Relaxed structures: SrBiSe2F

Sheets with different numbers of (001) layers were taken from layered SrBiSe2F, stacked as in the bulk. Indices refer to the conventional cell of the ordered crystal (P4/nmm). Each sheet stands free in vacuum, and its atoms and in-plane lattice relaxed.

SrBiSe2F (P4/nmm), relaxed in rVV10 (our DFT code):
{"group": "P4/nmm", "origin": 2, "cell": {"a": 4.199, "c": 14.734}, "sites": [["Bi", "2c", 0.25, 0.25, 0.3659], ["F", "2a", 0.25, 0.75, 0], ["Se", "2c", 0.25, 0.25, 0.1845], ["Se", "2c", 0.25, 0.25, 0.6009], ["Sr", "2c", 0.25, 0.25, 0.9051]]}

SrBiSe2F (P4/nmm), relaxed in r2SCAN+D3(BJ) (our DFT code):
{"group": "P4/nmm", "origin": 2, "cell": {"a": 4.142, "c": 14.501}, "sites": [["Bi", "2c", 0.25, 0.25, 0.3668], ["F", "2a", 0.25, 0.75, 0], ["Se", "2c", 0.25, 0.25, 0.1863], ["Se", "2c", 0.25, 0.25, 0.6043], ["Sr", "2c", 0.25, 0.25, 0.9039]]}

A sheet of SrBiSe2F (P4/nmm), 1 layer, relaxed in HSE06+D3 (VASP):
10
Lattice="4.1133 0 0 0 4.1133 0 0 0 24.7514" pbc="T T F"
Se 0 2.057 6.531
Bi 2.057 0 7.012
Se 2.057 0 9.611
Sr 0 2.057 10.949
F 0 0 12.376
F 2.057 2.057 12.376
Sr 2.057 0 13.802
Se 0 2.057 15.14
Bi 0 2.057 17.739
Se 2.057 0 18.22

A sheet of SrBiSe2F (P4/nmm), 1 layer, relaxed in rVV10 (our DFT code):
10
Lattice="4.1726 0 0 0 4.1726 0 0 0 24.7514" pbc="T T F"
Se 0 2.086 6.416
Bi 2.086 0 6.985
Se 2.086 0 9.643
Sr 0 2.086 10.963
F 0 0 12.376
F 2.086 2.086 12.376
Sr 2.086 0 13.789
Se 0 2.086 15.108
Bi 0 2.086 17.767
Se 2.086 0 18.335

A sheet of SrBiSe2F (P4/nmm), 1 layer, relaxed in r2SCAN+D3(BJ) (our DFT code):
10
Lattice="4.1274 0 0 0 4.1274 0 0 0 24.7514" pbc="T T F"
Se 0 2.064 6.601
Bi 2.064 0 7.068
Se 2.064 0 9.67
Sr 0 2.064 10.972
F 0 0 12.376
F 2.064 2.064 12.376
Sr 2.064 0 13.779
Se 0 2.064 15.081
Bi 0 2.064 17.683
Se 2.064 0 18.15

A sheet of SrBiSe2F (P4/nmm), 2 layers, relaxed in HSE06+D3 (VASP):
20
Lattice="4.1195 0 0 0 4.1195 0 0 0 39.4752" pbc="T T F"
Se 0 2.06 6.557
Bi 2.06 0 7.033
Se 2.06 0 9.631
Sr 0 2.06 10.966
F 0 0 12.389
F 2.06 2.06 12.389
Sr 2.06 0 13.812
Se 0 2.06 15.162
Bi 0 2.06 17.774
Se 2.06 0 18.22
Se 0 2.06 21.256
Bi 2.06 0 21.701
Se 2.06 0 24.313
Sr 0 2.06 25.663
F 0 0 27.086
F 2.06 2.06 27.086
Sr 2.06 0 28.509
Se 0 2.06 29.844
Bi 0 2.06 32.442
Se 2.06 0 32.919

A sheet of SrBiSe2F (P4/nmm), 2 layers, relaxed in rVV10 (our DFT code):
20
Lattice="4.186 0 0 0 4.186 0 0 0 39.4752" pbc="T T F"
Se 0 2.093 6.421
Bi 2.093 0 6.973
Se 2.093 0 9.63
Sr 0 2.093 10.941
F 0 0 12.348
F 2.093 2.093 12.348
Sr 2.093 0 13.753
Se 0 2.093 15.08
Bi 0 2.093 17.753
Se 2.093 0 18.258
Se 0 2.093 21.217
Bi 2.093 0 21.722
Se 2.093 0 24.395
Sr 0 2.093 25.722
F 0 0 27.128
F 2.093 2.093 27.128
Sr 2.093 0 28.534
Se 0 2.093 29.845
Bi 0 2.093 32.502
Se 2.093 0 33.054

A sheet of SrBiSe2F (P4/nmm), 2 layers, relaxed in r2SCAN+D3(BJ) (our DFT code):
20
Lattice="4.1348 0 0 0 4.1348 0 0 0 39.4752" pbc="T T F"
Se 0 2.067 6.719
Bi 2.067 0 7.175
Se 2.067 0 9.775
Sr 0 2.067 11.071
F 0 0 12.471
F 2.067 2.067 12.471
Sr 2.067 0 13.869
Se 0 2.067 15.182
Bi 0 2.067 17.799
Se 2.067 0 18.227
Se 0 2.067 21.248
Bi 2.067 0 21.676
Se 2.067 0 24.293
Sr 0 2.067 25.606
F 0 0 27.005
F 2.067 2.067 27.005
Sr 2.067 0 28.404
Se 0 2.067 29.7
Bi 0 2.067 32.301
Se 2.067 0 32.756
